Relaxed surfaces of IrSe2 (Pa-3)

Miller indices refer to the conventional cell with roughly a = 6.0 Å. A slab's termination, or an adsorbate's site, needn't be the most stable one. Unless it was free, the lattice is the bulk crystal's, which may come from another functional.

A (100) slab (8 Ir and 16 Se atoms), relaxed in r2SCAN:
24
Lattice="6.0525 0 0 0 6.0525 0 0 0 24.9755" pbc="T T F"
Se 2.19 0.868 7.166
Se 0.837 3.895 7.166
Ir 0.094 0.02 8.071
Ir 2.932 3.047 8.071
Se 5.312 2.322 8.572
Se 3.767 5.348 8.572
Se 2.274 2.219 10.246
Se 0.752 5.245 10.246
Ir 0.021 2.961 11.005
Ir 3.006 5.987 11.005
Se 5.299 0.689 11.723
Se 3.78 3.715 11.723
Se 2.273 0.689 13.253
Se 0.754 3.715 13.253
Ir 3.047 2.961 13.97
Ir 6.032 5.987 13.97
Se 5.301 2.219 14.729
Se 3.778 5.245 14.729
Se 2.286 2.322 16.403
Se 0.741 5.348 16.403
Ir 3.12 0.02 16.905
Ir 5.959 3.047 16.905
Se 5.216 0.868 17.809
Se 3.863 3.895 17.809

A (210) slab (16 Ir and 32 Se atoms), relaxed in r2SCAN with the first 24 atoms held:
48
Lattice="6.0525 0 0 0 13.5338 0 0 0 24.1462" pbc="T T F"
Se 3.815 1.649 9.867
Se 5.264 5.061 9.924
Se 5.264 8.416 9.867
Se 3.815 11.828 9.924
Ir 0 2.707 10.219
Ir 3.026 9.474 10.219
Se 0.788 0.353 10.515
Se 2.238 7.119 10.515
Se 2.238 3.764 10.572
Se 0.788 10.531 10.572
Ir 3.026 0 11.573
Ir 0 6.767 11.573
Se 5.264 3.002 12.574
Se 3.815 6.414 12.63
Se 3.815 9.769 12.574
Se 5.264 13.181 12.63
Ir 3.026 4.06 12.926
Ir 0 10.827 12.926
Se 2.238 1.706 13.222
Se 0.788 8.473 13.222
Se 0.788 5.118 13.279
Se 2.238 11.885 13.279
Ir 0 1.353 14.279
Ir 3.026 8.12 14.279
Se 5.286 0.386 7.221
Se 3.587 3.671 7.168
Se 3.793 7.153 7.221
Se 5.491 10.438 7.168
Ir 2.965 1.295 7.743
Ir 0.062 8.062 7.743
Se 0.699 2.285 7.793
Se 0.744 5.748 7.822
Se 2.327 9.052 7.793
Se 2.282 12.515 7.822
Ir 2.959 5.425 8.898
Ir 0.068 12.191 8.898
Se 3.545 4.309 15.321
Se 5.534 11.076 15.321
Ir 5.834 5.285 15.438
Ir 3.245 12.051 15.438
Ir 2.446 2.079 15.575
Ir 0.58 8.846 15.575
Se 4.32 0.66 15.893
Se 4.759 7.427 15.893
Se 1.726 6.691 16.087
Se 1.3 13.458 16.087
Se 0.361 3.08 16.213
Se 2.666 9.847 16.213

A (211) slab (20 Ir and 40 Se atoms), relaxed in r2SCAN with the first 18 atoms held:
60
Lattice="8.5595 0 0 0 10.4832 0 0 0 26.6746" pbc="T T F"
Se 5.305 2.202 11.51
Se 7.445 4.786 11.458
Ir 0 0 12.102
Ir 4.28 0 12.102
Se 1.115 5.697 12.746
Se 3.255 8.281 12.694
Se 0 2.202 13.285
Ir 2.14 3.494 13.337
Ir 6.42 3.494 13.337
Se 6.42 7.371 13.337
Se 6.42 10.102 13.337
Se 4.28 4.786 13.389
Se 3.165 1.292 13.929
Se 1.025 9.191 13.981
Ir 0 6.989 14.573
Ir 4.28 6.989 14.573
Se 5.395 2.202 15.216
Se 7.535 4.786 15.165
Se 8.549 10.035 7.394
Se 3.23 3.92 7.479
Se 1.311 2.507 7.713
Se 4.512 1.149 8.31
Se 6.489 4.044 8.366
Ir 8.496 7.787 8.441
Ir 2.128 0.307 8.488
Se 6.311 6.66 8.462
Se 2.408 8.332 8.658
Ir 6.564 10.253 8.764
Se 1.073 5.694 9
Ir 4.36 3.423 9.614
Ir 8.54 3.544 9.657
Se 5.126 9.041 10.239
Se 7.497 1.292 10.27
Se 2.14 0.451 10.838
Se 4.208 5.656 10.775
Se 8.482 8.226 10.827
Se 2.159 3.051 10.873
Ir 6.335 6.928 10.942
Ir 2.098 6.965 10.906
Ir 2.136 0.068 15.733
Ir 6.328 10.48 15.719
Se 2.12 3.954 15.787
Se 8.548 1.245 15.858
Se 2.135 6.584 15.939
Se 4.23 9.115 16.004
Se 5.367 5.65 16.375
Se 7.604 8.385 16.514
Ir 4.279 3.452 16.994
Ir 8.531 3.453 16.999
Se 3.165 1.331 17.627
Ir 0.205 10.22 17.798
Ir 6.42 6.895 18.002
Se 6.416 0.428 18.186
Se 6.414 2.928 18.272
Ir 2.18 6.646 18.308
Se 8.498 5.609 18.43
Se 1.075 1.956 18.71
Se 3.221 4.517 18.951
Se 1.713 8.891 18.994
Se 4.475 7.269 19.184

A (110) slab (12 Ir and 24 Se atoms), relaxed in r2SCAN:
36
Lattice="6.0525 0 0 0 8.5595 0 0 0 27.0693" pbc="T T F"
Se 5.796 6.458 7.199
Se 2.35 5.279 8.225
Se 3.875 3.3 8.259
Ir 0.05 4.305 8.472
Ir 5.926 8.441 8.476
Se 0.921 2.063 8.794
Se 3.639 0.018 9.1
Ir 3.003 2.132 10.338
Se 5.256 5.379 10.399
Ir 2.974 6.417 10.393
Se 0.722 7.507 10.417
Se 5.297 2.13 11.346
Se 2.198 4.249 11.381
Se 2.179 1.08 12.428
Ir 5.973 0.021 12.522
Ir 5.973 4.272 12.504
Se 3.712 7.517 12.469
Se 3.704 4.279 13.505
Se 0.678 6.42 13.565
Ir 2.947 2.118 14.547
Se 5.205 1.06 14.641
Se 0.686 3.183 14.6
Ir 2.947 6.427 14.566
Se 2.27 0.01 15.723
Se 5.224 6.451 15.688
Ir 6.03 0.008 16.731
Se 3.748 3.193 16.653
Ir 6 4.282 16.676
Se 2.229 5.32 16.671
Se 0.613 2.122 17.97
Se 3.947 0.077 18.275
Ir 2.899 2.258 18.593
Ir 3.077 6.394 18.597
Se 5.376 5.42 18.845
Se 0.849 7.399 18.81
Se 2.77 4.241 19.87
